Relaxed structures from a DFT study of the N vacancy at the threading mixed (a+c) dislocation in AlN (P63mc)

They can include metastable forms and reference structures, such as a clean host or a free molecule. Learned potentials proposed many of the starting structures, and made any amorphous part.

The defect in the dipole's cell (Al336N335, charge -1), relaxed in r2SCAN:
671
Lattice="18.421 -18.8895 1.8583 18.7425 18.8895 -2.6399 0 0 9.9566" pbc="T T T"
N 22.894 11.651 -1.533
N 16.692 11.78 -1.457
Al 27.481 7.232 -1.387
N 19.828 11.706 -1.409
Al 25.933 9.846 -1.257
N 21.584 14.376 -1.258
Al 13.477 9.971 -1.199
N 18.519 14.438 -1.213
N 15.37 14.603 -1.172
Al 24.435 7.196 -1.073
Al 26.074 4.557 -1.038
Al 15.101 7.222 -1.022
Al 22.872 9.866 -0.991
Al 16.638 9.952 -0.953
Al 24.461 12.515 -1.006
Al 18.25 7.229 -0.895
Al 21.364 7.202 -0.912
Al 19.779 9.903 -0.887
Al 15.131 12.742 -0.922
N 20.421 17.109 -0.942
N 17.358 17.205 -0.9
Al 27.909 1.988 -0.806
Al 16.828 4.527 -0.814
Al 19.953 4.524 -0.781
Al 23.037 4.513 -0.849
Al 18.297 12.624 -0.771
Al 21.407 12.571 -0.806
Al 31.381 1.205 -0.654
Al 24.842 1.837 -0.695
Al 34.486 1.02 -0.618
Al 18.672 1.826 -0.595
Al 21.759 1.82 -0.622
Al 29.571 -0.593 -0.51
Al 20.108 15.294 -0.543
Al 17.038 15.382 -0.534
Al 26.63 -0.828 -0.443
N 31.917 4.718 -0.234
Al 18.948 18.032 -0.223
Al 28.469 -3.523 -0.073
Al 9.441 0.452 -0.073
Al 33.418 3.708 -0.063
N 7.088 4.4 -0.024
Al 6.555 0.775 0.061
Al 3.498 0.867 0.079
Al 13.171 -3.681 0.237
N 8.818 7.07 0.269
Al 30.255 -6.171 0.367
Al 5.425 3.53 0.389
N 28.989 4.64 0.373
N 10.367 9.86 0.389
N 10.37 4.26 0.461
N 27.441 7.239 0.495
N 8.72 -4.675 0.644
Al 8.617 3.426 0.592
N 11.959 7.108 0.618
N 25.897 9.871 0.629
Al 11.76 -6.377 0.718
Al 30.579 3.877 0.747
Al 7.18 6.191 0.681
N 13.509 9.958 0.717
N 7.17 -7.285 0.805
N 26.061 4.543 0.843
N 24.417 7.2 0.814
N 13.674 4.413 0.945
Al 29.023 6.391 0.929
N 15.119 7.203 0.891
N 22.852 9.881 0.901
N 24.417 12.553 0.882
Al 10.247 -9.027 0.992
Al 10.272 -3.882 1.009
N 23.046 4.501 1.045
Al 10.357 6.117 1.013
N 18.264 7.216 1.01
N 21.365 7.198 0.985
N 16.658 9.936 0.957
N 19.778 9.905 1.014
N 15.171 12.716 0.989
N 32.745 -1.489 1.14
N 27.933 1.935 1.08
N 16.849 4.503 1.095
N 19.971 4.509 1.12
Al 11.928 8.973 1.14
Al 27.47 8.995 1.06
N 18.296 12.631 1.138
N 21.382 12.594 1.092
Al 8.74 -6.424 1.215
N 5.833 -4.584 1.181
N 31.404 1.389 1.234
N 24.863 1.812 1.204
N 34.52 1.103 1.282
N 12.498 1.612 1.319
N 15.6 1.767 1.3
N 18.693 1.806 1.307
N 21.781 1.801 1.279
Al 25.986 6.33 1.321
Al 13.501 11.821 1.275
N 29.571 -0.584 1.351
Al 27.642 3.729 1.401
Al 13.551 6.264 1.392
Al 15.063 9.04 1.435
Al 24.408 8.973 1.382
N 20.099 15.332 1.357
N 17.122 15.411 1.358
N 7.803 -1.975 1.506
N 20.505 -0.905 1.508
N 23.582 -0.905 1.479
N 26.65 -0.856 1.453
Al 12.156 3.442 1.525
Al 22.928 6.299 1.545
N 4.745 -1.839 1.622
N 11.317 -1.333 1.631
N 14.344 -0.992 1.629
N 17.425 -0.913 1.554
Al 24.62 3.622 1.634
Al 16.706 6.326 1.583
Al 19.833 6.316 1.628
Al 18.212 9.022 1.58
Al 21.329 8.987 1.56
Al 22.914 11.643 1.555
Al 16.686 11.731 1.609
N 22.32 -14.395 1.713
N 19.209 -14.334 1.74
Al 7.391 -3.756 1.741
N 19.217 -3.609 1.735
N 22.296 -3.619 1.695
N 25.388 -3.604 1.729
Al 32.359 -3.288 1.659
Al 34.356 -0.709 1.711
Al 15.317 3.589 1.702
Al 21.547 3.611 1.74
Al 19.831 11.685 1.668
N 18.926 18.077 1.674
N 28.486 -3.515 1.828
Al 31.335 -0.504 1.821
N 9.414 0.484 1.789
Al 26.469 0.979 1.843
Al 18.445 3.62 1.762
N 33.398 3.795 1.807
Al 21.588 14.351 1.83
Al 15.573 14.472 1.798
N 16.156 -14.263 1.909
N 24.064 -11.753 1.911
N 20.923 -11.691 1.868
N 22.527 -9.031 1.909
N 20.912 -6.318 1.851
N 24.021 -6.335 1.862
N 16.159 -3.629 1.857
Al 23.364 0.913 1.911
Al 29.545 1.33 1.88
Al 18.555 14.4 1.883
Al 18.84 -17.965 1.978
N 17.831 -11.641 1.983
N 25.663 -9.057 2.006
N 19.416 -8.991 1.952
N 17.827 -6.303 1.953
N 27.149 -6.302 1.986
Al 4.412 -3.648 2
N 6.566 0.815 1.95
Al 14.123 0.839 2
N 3.521 0.899 1.978
Al 17.189 0.904 1.976
Al 20.272 0.909 1.955
N 16.337 -8.971 2.137
N 13.146 -3.757 2.103
Al 25.169 -1.775 2.14
Al 28.27 -1.674 2.123
Al 33.041 2.02 2.058
Al 20.41 17.08 2.14
Al 20.728 -15.297 2.226
N 14.768 -6.338 2.188
Al 19.001 -1.798 2.19
Al 22.08 -1.802 2.15
Al 11.173 0.523 2.173
Al 17.365 17.157 2.19
Al 17.664 -15.247 2.318
N 14.774 -11.589 2.268
N 30.292 -6.224 2.304
Al 23.872 -4.512 2.347
Al 15.937 -1.82 2.274
Al 9.488 -1.488 2.337
Al 6.356 -1.021 2.29
N 5.45 3.567 2.296
Al 22.461 -12.626 2.418
Al 17.721 -4.503 2.443
Al 20.78 -4.509 2.35
Al 26.998 -4.461 2.429
Al 12.894 -1.968 2.395
Al 3.266 -0.922 2.359
Al 19.365 -12.58 2.459
Al 20.965 -9.909 2.5
Al 24.079 -9.948 2.524
N 13.261 -8.97 2.464
Al 19.384 -7.201 2.512
Al 22.474 -7.223 2.46
Al 25.599 -7.225 2.529
Al 30.209 -4.305 2.509
N 8.636 3.435 2.485
N 30.443 3.685 2.523
Al 17.889 -9.878 2.623
N 11.709 -6.344 2.597
Al 8.194 1.592 2.65
N 7.207 6.21 2.59
Al 16.312 -12.532 2.662
N 11.724 -11.598 2.696
Al 27.216 -9.98 2.7
Al 16.334 -7.198 2.694
Al 28.734 -7.174 2.743
Al 14.709 -4.55 2.653
Al 5.115 1.739 2.665
Al 2.037 1.808 2.682
N 10.147 -3.662 2.779
N 28.967 6.331 2.81
Al 14.837 -9.846 2.896
N 10.2 -9.001 2.873
Al 31.966 4.611 2.854
N 10.411 6.116 2.935
N 27.424 8.963 2.943
Al 13.289 -7.21 3.02
Al 7.091 4.365 3.039
Al 13.306 -12.462 3.08
N 8.687 -6.368 3.094
Al 11.702 -4.558 3.11
N 11.963 8.952 3.058
N 25.932 6.295 3.207
N 13.545 11.785 3.194
Al 11.783 -9.858 3.286
N 27.544 3.651 3.27
N 13.581 6.244 3.303
Al 8.791 7.068 3.33
N 15.087 9.025 3.348
N 24.37 8.956 3.271
N 12.138 3.45 3.417
N 22.888 6.276 3.44
Al 10.35 9.877 3.444
N 22.895 11.651 3.446
Al 10.26 -7.257 3.464
N 32.727 -3.126 3.497
N 24.557 3.581 3.528
Al 10.409 4.29 3.544
Al 29.137 4.57 3.508
N 16.705 6.307 3.489
N 19.811 6.298 3.53
N 18.215 9.017 3.486
N 21.31 8.982 3.456
N 16.708 11.739 3.524
N 7.296 -3.669 3.606
N 34.398 -0.61 3.591
N 15.296 3.566 3.608
N 21.501 3.579 3.64
Al 27.497 7.21 3.591
N 19.832 11.702 3.568
N 31.375 -0.459 3.683
N 26.41 0.928 3.748
N 29.475 1.246 3.746
N 18.413 3.593 3.666
Al 11.94 7.124 3.677
Al 25.939 9.839 3.722
N 15.378 14.437 3.688
N 21.575 14.375 3.725
Al 8.843 -4.634 3.762
N 23.313 0.873 3.812
Al 13.484 9.956 3.776
N 18.494 14.431 3.786
N 18.866 -17.926 3.881
Al 7.221 -7.27 3.903
N 4.359 -3.6 3.891
N 14.097 0.802 3.895
N 17.154 0.869 3.876
N 20.229 0.875 3.855
N 33.041 2.08 3.933
Al 26.084 4.558 3.941
Al 24.44 7.195 3.906
N 25.15 -1.813 4.042
N 28.277 -1.72 4.029
N 11.155 0.551 4.047
Al 13.649 4.458 4.005
Al 15.103 7.216 3.957
Al 16.647 9.928 4.037
Al 22.874 9.866 3.988
Al 24.463 12.512 3.974
N 20.406 17.105 4.041
N 20.748 -15.266 4.128
N 18.962 -1.832 4.088
N 22.046 -1.835 4.051
Al 32.836 -1.408 4.109
Al 23.041 4.513 4.129
Al 18.254 7.222 4.086
Al 21.366 7.201 4.067
Al 19.781 9.9 4.093
Al 15.139 12.657 4.083
N 17.311 17.167 4.09
N 17.676 -15.202 4.211
N 20.753 -4.532 4.249
N 15.896 -1.86 4.17
N 9.432 -1.38 4.237
N 6.303 -0.964 4.192
Al 27.88 1.994 4.198
Al 16.829 4.524 4.165
Al 19.956 4.522 4.198
Al 18.297 12.61 4.21
Al 21.407 12.569 4.175
N 22.472 -12.602 4.32
Al 5.853 -4.607 4.28
N 17.678 -4.532 4.335
N 23.869 -4.534 4.252
N 27.045 -4.482 4.345
N 12.876 -2.024 4.273
N 3.224 -0.873 4.258
Al 31.347 1.351 4.262
Al 24.839 1.835 4.282
N 19.365 -12.555 4.354
N 20.957 -9.899 4.399
N 24.087 -9.942 4.431
N 19.357 -7.209 4.407
N 22.463 -7.23 4.363
N 25.608 -7.235 4.444
Al 29.635 -0.536 4.413
Al 34.525 1.074 4.402
Al 12.499 1.681 4.389
Al 15.584 1.799 4.375
Al 18.673 1.825 4.383
Al 21.76 1.818 4.356
Al 20.086 15.29 4.442
N 16.296 -12.502 4.547
N 17.865 -9.868 4.514
N 14.645 -4.587 4.537
Al 26.662 -0.827 4.526
N 8.146 1.658 4.54
Al 16.946 15.336 4.456
Al 17.383 -17.004 4.61
N 27.241 -9.985 4.615
N 16.288 -7.213 4.582
Al 7.751 -2.05 4.606
Al 17.412 -0.889 4.632
Al 20.491 -0.887 4.585
Al 23.575 -0.886 4.556
N 5.079 1.787 4.564
N 2.003 1.852 4.582
N 28.771 -7.185 4.662
N 30.346 -4.33 4.681
Al 4.719 -1.871 4.701
Al 11.288 -1.213 4.728
Al 14.332 -0.949 4.705
N 31.856 4.681 4.717
Al 18.912 18.017 4.749
Al 19.247 -14.363 4.826
Al 22.341 -14.421 4.788
N 14.793 -9.856 4.782
Al 19.209 -3.593 4.814
Al 22.291 -3.603 4.769
Al 25.409 -3.583 4.788
Al 20.937 -11.701 4.948
N 13.23 -7.239 4.904
Al 20.908 -6.307 4.929
Al 24.014 -6.32 4.936
Al 16.159 -3.605 4.943
Al 28.606 -3.5 4.884
Al 9.443 0.452 4.905
Al 33.403 3.739 4.916
Al 16.212 -14.3 5.004
N 13.252 -12.492 4.952
Al 24.06 -11.761 4.981
Al 19.427 -8.99 5.033
Al 22.523 -9.026 4.984
Al 17.833 -6.293 5.038
N 11.615 -4.639 4.978
Al 6.559 0.775 5.04
N 7.089 4.401 4.954
Al 17.863 -11.655 5.07
Al 25.648 -9.049 5.074
Al 27.147 -6.28 5.062
Al 3.506 0.869 5.06
N 11.734 -9.886 5.168
Al 16.36 -8.975 5.228
Al 13.171 -3.683 5.216
Al 32.13 -3.55 5.205
N 8.818 7.069 5.245
N 10.2 -7.29 5.343
Al 14.788 -6.321 5.283
Al 30.317 -6.194 5.321
Al 14.82 -11.625 5.37
Al 5.427 3.531 5.367
N 10.37 4.26 5.439
N 29.051 4.554 5.371
N 10.368 9.851 5.354
N 27.455 7.214 5.467
Al 13.301 -8.99 5.559
N 8.719 -4.678 5.623
Al 8.618 3.426 5.57
N 11.958 7.107 5.595
N 25.902 9.863 5.606
Al 11.76 -6.38 5.697
Al 7.181 6.19 5.659
N 13.506 9.959 5.699
Al 11.786 -11.637 5.802
N 7.172 -7.29 5.784
Al 30.627 3.689 5.849
N 26.079 4.528 5.824
N 24.424 7.194 5.793
N 13.674 4.413 5.923
Al 29.037 6.335 5.891
N 15.119 7.206 5.871
N 22.853 9.88 5.88
N 16.648 9.957 5.945
N 24.415 12.551 5.861
Al 10.252 -9.034 5.973
Al 10.271 -3.886 5.989
N 32.657 -1.687 5.981
N 23.05 4.5 6.023
Al 10.357 6.116 5.991
N 18.263 7.222 5.991
N 21.366 7.2 5.963
Al 27.475 8.976 6.033
N 19.775 9.91 5.992
N 15.113 12.754 6.002
N 31.241 1.785 6.071
N 27.939 1.888 6.091
N 16.85 4.504 6.074
N 19.972 4.511 6.099
Al 11.927 8.968 6.122
N 18.281 12.634 6.112
N 21.374 12.595 6.072
Al 8.742 -6.427 6.194
N 5.831 -4.585 6.161
N 24.862 1.807 6.183
N 29.625 -0.636 6.312
N 34.44 1.051 6.301
N 12.497 1.612 6.297
N 15.6 1.768 6.279
N 18.693 1.807 6.286
N 21.78 1.801 6.257
Al 25.996 6.318 6.298
Al 13.489 11.815 6.286
N 20.047 15.329 6.337
N 26.655 -0.865 6.424
Al 27.662 3.696 6.383
Al 13.552 6.264 6.371
Al 15.061 9.045 6.417
Al 24.41 8.97 6.36
N 16.96 15.395 6.358
N 17.365 -16.946 6.513
N 7.801 -1.977 6.485
N 17.426 -0.913 6.532
N 20.506 -0.904 6.485
N 23.584 -0.905 6.455
Al 12.157 3.442 6.503
Al 22.93 6.299 6.523
Al 21.326 8.99 6.538
Al 22.909 11.645 6.534
N 4.739 -1.84 6.602
N 11.317 -1.333 6.61
N 14.344 -0.992 6.607
Al 24.626 3.619 6.611
Al 16.706 6.328 6.562
Al 19.833 6.319 6.607
Al 18.205 9.034 6.56
Al 19.818 11.694 6.647
Al 16.656 11.782 6.594
N 18.891 18.07 6.643
N 22.322 -14.393 6.692
N 19.215 -14.326 6.721
Al 7.389 -3.757 6.72
N 19.218 -3.609 6.712
N 22.3 -3.618 6.67
N 25.401 -3.605 6.691
Al 34.246 -0.805 6.685
Al 15.317 3.59 6.68
Al 18.446 3.621 6.74
Al 21.548 3.612 6.718
N 20.925 -11.687 6.847
N 20.914 -6.318 6.829
N 24.026 -6.334 6.841
N 16.158 -3.629 6.835
N 28.533 -3.532 6.791
N 9.413 0.482 6.767
Al 26.46 0.967 6.828
Al 29.579 1.242 6.844
N 33.381 3.822 6.796
Al 18.466 14.408 6.843
Al 21.558 14.355 6.805
Al 15.236 14.665 6.831
N 16.157 -14.251 6.89
N 24.065 -11.752 6.889
N 19.416 -8.99 6.93
N 22.528 -9.029 6.887
N 17.826 -6.304 6.932
Al 31.269 -1.021 6.93
N 6.563 0.813 6.929
Al 20.272 0.91 6.932
Al 23.362 0.913 6.89
Al 18.856 -17.959 6.961
N 17.83 -11.637 6.961
N 25.664 -9.057 6.984
N 27.16 -6.302 6.974
Al 4.406 -3.649 6.981
Al 14.122 0.839 6.978
N 3.512 0.896 6.958
Al 17.189 0.904 6.954
Al 32.946 2.05 7.01
N 16.333 -8.974 7.116
N 13.144 -3.758 7.081
Al 22.079 -1.802 7.127
Al 25.164 -1.777 7.114
Al 28.245 -1.68 7.096
Al 20.385 17.08 7.112
Al 20.731 -15.294 7.206
N 14.766 -6.339 7.167
N 30.32 -6.269 7.219
Al 19.002 -1.798 7.167
Al 11.172 0.523 7.151
Al 17.324 17.155 7.152
Al 17.669 -15.23 7.303
N 14.762 -11.6 7.252
Al 20.781 -4.508 7.327
Al 23.873 -4.511 7.322
Al 15.937 -1.82 7.252
Al 9.487 -1.489 7.315
Al 6.351 -1.022 7.269
Al 3.254 -0.926 7.338
N 5.447 3.564 7.274
Al 19.367 -12.575 7.438
Al 22.462 -12.625 7.397
N 13.256 -8.974 7.442
Al 22.475 -7.222 7.44
Al 17.722 -4.503 7.42
Al 26.973 -4.461 7.413
Al 12.894 -1.968 7.373
Al 20.966 -9.907 7.479
Al 24.08 -9.948 7.503
Al 19.385 -7.2 7.49
Al 25.598 -7.228 7.514
N 8.634 3.433 7.463
Al 16.311 -12.524 7.643
Al 17.888 -9.876 7.601
N 11.707 -6.346 7.575
Al 14.708 -4.551 7.631
Al 8.192 1.591 7.628
Al 5.109 1.737 7.643
N 30.431 3.803 7.638
N 7.204 6.205 7.567
N 11.718 -11.606 7.677
Al 27.216 -9.984 7.677
Al 16.332 -7.2 7.672
Al 28.733 -7.206 7.731
Al 29.936 -4.514 7.703
Al 2.022 1.801 7.659
N 10.144 -3.663 7.758
N 28.942 6.377 7.773
Al 14.83 -9.853 7.874
N 10.199 -9.005 7.852
Al 31.966 4.676 7.861
N 10.41 6.113 7.914
N 27.416 8.976 7.919
Al 13.285 -12.5 8.047
Al 13.287 -7.213 7.999
Al 7.089 4.362 8.017
N 11.96 8.949 8.039
N 8.686 -6.37 8.072
Al 11.701 -4.559 8.089
N 27.534 3.646 8.25
N 25.929 6.296 8.188
N 24.368 8.957 8.25
N 13.512 11.814 8.2
Al 11.78 -9.868 8.267
N 13.581 6.244 8.281
Al 8.787 7.061 8.309
N 15.082 9.036 8.327
Al 10.258 -7.26 8.442
N 12.139 3.45 8.395
N 22.885 6.276 8.418
N 21.307 8.984 8.434
Al 10.339 9.86 8.432
N 24.551 3.58 8.504
Al 10.409 4.289 8.522
Al 29.075 4.643 8.474
N 16.703 6.311 8.467
N 19.808 6.301 8.507
N 18.208 9.028 8.463
N 7.289 -3.67 8.585
N 34.269 -0.719 8.574
N 15.297 3.567 8.586
N 18.412 3.595 8.644
N 21.498 3.581 8.618
Al 8.838 -4.635 8.74
N 31.338 -0.653 8.709
N 26.416 0.925 8.728
N 29.528 1.197 8.734
Al 11.941 7.123 8.657
N 20.228 0.876 8.833
N 23.312 0.875 8.791
N 18.841 -17.937 8.861
Al 7.22 -7.275 8.88
N 4.341 -3.602 8.871
N 14.096 0.803 8.873
N 17.154 0.87 8.853
N 32.988 2.04 8.898
N 22.035 -1.834 9.028
N 25.122 -1.813 9.016
N 28.213 -1.734 8.99
N 11.153 0.552 9.026
Al 13.65 4.459 8.984
N 20.742 -15.271 9.107
N 15.894 -1.859 9.148
N 18.958 -1.832 9.066
N 17.661 -15.215 9.194
N 20.741 -4.533 9.226
N 23.832 -4.537 9.225
Al 32.77 -1.668 9.233
N 9.429 -1.38 9.215
N 6.297 -0.966 9.17
N 3.208 -0.877 9.236
N 19.363 -12.56 9.333
N 22.47 -12.605 9.298
N 22.457 -7.234 9.341
Al 5.843 -4.607 9.258
N 17.675 -4.531 9.313
N 26.925 -4.487 9.312
N 12.875 -2.023 9.251
N 20.956 -9.902 9.377
N 24.083 -9.947 9.409
N 19.356 -7.21 9.385
N 25.593 -7.246 9.421
Al 12.499 1.681 9.367
Al 15.584 1.8 9.353
N 16.298 -12.498 9.528
N 17.866 -9.867 9.493
N 14.645 -4.585 9.515
N 29.914 -4.537 9.476
Al 23.56 -0.883 9.536
N 8.143 1.656 9.518
N 5.074 1.785 9.541
Al 17.344 -17.025 9.586
N 27.234 -10.001 9.592
N 16.289 -7.209 9.56
N 28.741 -7.242 9.639
Al 7.747 -2.049 9.584
Al 17.41 -0.888 9.61
Al 20.485 -0.886 9.564
N 1.991 1.847 9.558
Al 22.273 -3.602 9.749
Al 4.709 -1.871 9.678
Al 11.287 -1.213 9.705
Al 14.331 -0.948 9.683
Al 19.239 -14.37 9.803
Al 22.336 -14.425 9.766
N 14.796 -9.843 9.757
Al 19.203 -3.592 9.793
Al 25.352 -3.582 9.78
N 13.255 -12.456 9.925
Al 20.935 -11.704 9.926
N 13.23 -7.234 9.882
Al 20.905 -6.307 9.907
Al 24.006 -6.321 9.913
Al 16.158 -3.603 9.921
Al 16.207 -14.295 9.983
Al 24.058 -11.764 9.959
Al 17.865 -11.654 10.049
Al 19.427 -8.99 10.012
Al 22.522 -9.028 9.962
Al 17.833 -6.291 10.016
Al 27.134 -6.283 10.028
N 11.616 -4.636 9.956
N 11.732 -9.872 10.147
Al 25.645 -9.055 10.052
Al 16.363 -8.969 10.205
Al 14.825 -11.607 10.34
N 10.199 -7.284 10.321
Al 14.789 -6.319 10.261
Al 13.303 -8.984 10.537
Al 11.776 -11.622 10.77
N 17.335 -16.975 11.478
